Relaxed point defects in RhCo8 (I4/mmm)

Each is one defect in a periodic cell, named by the atoms that it adds and removes. Nearby atoms may have rearranged, and its site needn't be the most stable one. Unless it was free, the lattice is the bulk crystal's, which may come from another functional.

Cu in place of one Co atom (Co63CuRh8, net moment 125.6 μB), relaxed in r2SCAN:
72
Lattice="7.5678 0 -7.0934 0 -7.5678 -7.0934 -7.5678 0 -7.0934" pbc="T T T"
Co -0.003 -5.018 -17.73
Co -3.773 -6.345 -15.974
Co -1.284 -6.278 -15.963
Co 1.289 -6.279 -15.962
Co 3.784 -6.334 -15.96
Co -1.232 -3.783 -15.961
Co 1.234 -3.784 -15.96
Co -2.553 -7.563 -14.187
Co -2.48 -5.072 -14.187
Co 2.492 -5.076 -14.187
Co -0.002 -5.017 -14.187
Co -0.003 -2.546 -14.187
Co -6.284 -6.284 -12.397
Co -3.773 -6.345 -12.4
Co -1.284 -6.278 -12.41
Co 1.289 -6.279 -12.412
Co 3.784 -6.334 -12.413
Co 6.276 -6.277 -12.411
Rh -3.781 -3.781 -12.405
Co -1.232 -3.783 -12.412
Co 1.234 -3.784 -12.413
Rh 3.781 -3.786 -12.414
Co -1.287 -1.287 -12.421
Co 1.291 -1.292 -12.411
Co -5.072 -5.072 -10.644
Co -2.491 -5.072 -10.637
Co 2.496 -5.072 -10.636
Co 5.077 -5.072 -10.643
Co -0.003 -5.018 -10.644
Co 0 -2.55 -10.639
Co -5.072 -2.491 -10.637
Co -2.501 -2.501 -10.649
Co 2.496 -2.491 -10.643
Co 5.067 -2.501 -10.632
Co -2.55 0 -10.639
Rh 0 0 -10.642
Co 2.55 -0.003 -10.636
Co -1.292 -6.277 -8.869
Co 1.283 -6.284 -8.883
Rh -3.786 -3.786 -8.866
Co -1.239 -3.781 -8.869
Co 1.223 -3.773 -8.88
Rh 3.787 -3.781 -8.875
Co -6.277 -1.292 -8.869
Co -1.29 -1.29 -8.862
Co 1.29 -1.284 -8.87
Co 6.28 -1.287 -8.859
Co -3.781 -1.239 -8.869
Co 3.784 -1.232 -8.868
Rh 0.012 -7.555 -7.093
Co -2.494 -5.072 -7.093
Cu 2.492 -5.075 -7.093
Co -0.024 -5.012 -7.093
Co 0.004 -2.553 -7.093
Co -5.072 -2.494 -7.093
Co -2.491 -2.491 -7.093
Co 2.495 -2.48 -7.093
Co 5.069 -2.498 -7.093
Co -5.012 -0.024 -7.093
Rh -0.002 -0.002 -7.093
Co 2.551 -0.002 -7.093
Co 5.022 -0.003 -7.093
Co -1.239 -3.781 -5.317
Co 1.223 -3.773 -5.306
Co -1.29 -1.29 -5.325
Co 1.29 -1.284 -5.317
Co -3.781 -1.239 -5.317
Co 3.784 -1.232 -5.319
Co 2.55 -0.003 -3.55
Co 0 -2.55 -3.548
Co -2.55 0 -3.548
Rh 0 0 -3.545

Cu in place of one Rh atom (Co64CuRh7, net moment 126.4 μB), relaxed in r2SCAN:
72
Lattice="7.5678 0 -7.0934 0 -7.5678 -7.0934 -7.5678 0 -7.0934" pbc="T T T"
Co 0 -5.018 -17.734
Co -3.784 -6.334 -15.962
Co -1.289 -6.279 -15.958
Co 1.289 -6.279 -15.958
Co 3.784 -6.334 -15.962
Co -1.234 -3.784 -15.962
Co 1.234 -3.784 -15.962
Co -2.499 -5.069 -14.187
Co 2.499 -5.069 -14.187
Co 0 -5.009 -14.187
Co 0 -2.534 -14.187
Co -6.29 -6.29 -12.427
Co -3.784 -6.334 -12.412
Co -1.289 -6.279 -12.415
Co 1.289 -6.279 -12.415
Co 3.784 -6.334 -12.412
Co 6.29 -6.29 -12.427
Rh -3.784 -3.784 -12.415
Co -1.234 -3.784 -12.412
Co 1.234 -3.784 -12.412
Rh 3.784 -3.784 -12.415
Co -1.277 -1.277 -12.427
Co 1.277 -1.277 -12.427
Co -5.078 -5.078 -10.648
Co -2.49 -5.078 -10.632
Co 2.49 -5.078 -10.632
Co 5.078 -5.078 -10.648
Co 0 -5.018 -10.639
Co -5.078 -2.49 -10.632
Co -2.49 -2.49 -10.648
Co 0 -2.55 -10.641
Co 2.49 -2.49 -10.648
Co 5.078 -2.49 -10.632
Co -2.55 0 -10.641
Rh 0 0 -10.649
Co 2.55 0 -10.641
Co -1.277 -6.29 -8.853
Co 1.277 -6.29 -8.853
Rh -3.784 -3.784 -8.865
Co -1.234 -3.784 -8.869
Co 1.234 -3.784 -8.869
Rh 3.784 -3.784 -8.865
Co -6.29 -1.277 -8.853
Co -1.289 -1.289 -8.865
Co 1.289 -1.289 -8.865
Co 6.29 -1.277 -8.853
Co -3.784 -1.234 -8.869
Co 3.784 -1.234 -8.869
Co -2.488 -5.08 -7.093
Co 2.488 -5.08 -7.093
Co 0 -5.034 -7.093
Co 0 -2.559 -7.093
Co -5.08 -2.488 -7.093
Co -2.499 -2.499 -7.093
Co 2.499 -2.499 -7.093
Co 5.08 -2.488 -7.093
Co -5.034 0 -7.093
Co -2.559 0 -7.093
Rh 0 0 -7.093
Co 2.559 0 -7.093
Co 5.034 0 -7.093
Co -1.234 -3.784 -5.318
Co 1.234 -3.784 -5.318
Co -1.289 -1.289 -5.322
Co 1.289 -1.289 -5.322
Co -3.784 -1.234 -5.318
Co 3.784 -1.234 -5.318
Co 0 -2.55 -3.546
Co -2.55 0 -3.546
Rh 0 0 -3.538
Co 2.55 0 -3.546
Cu 0 0 0
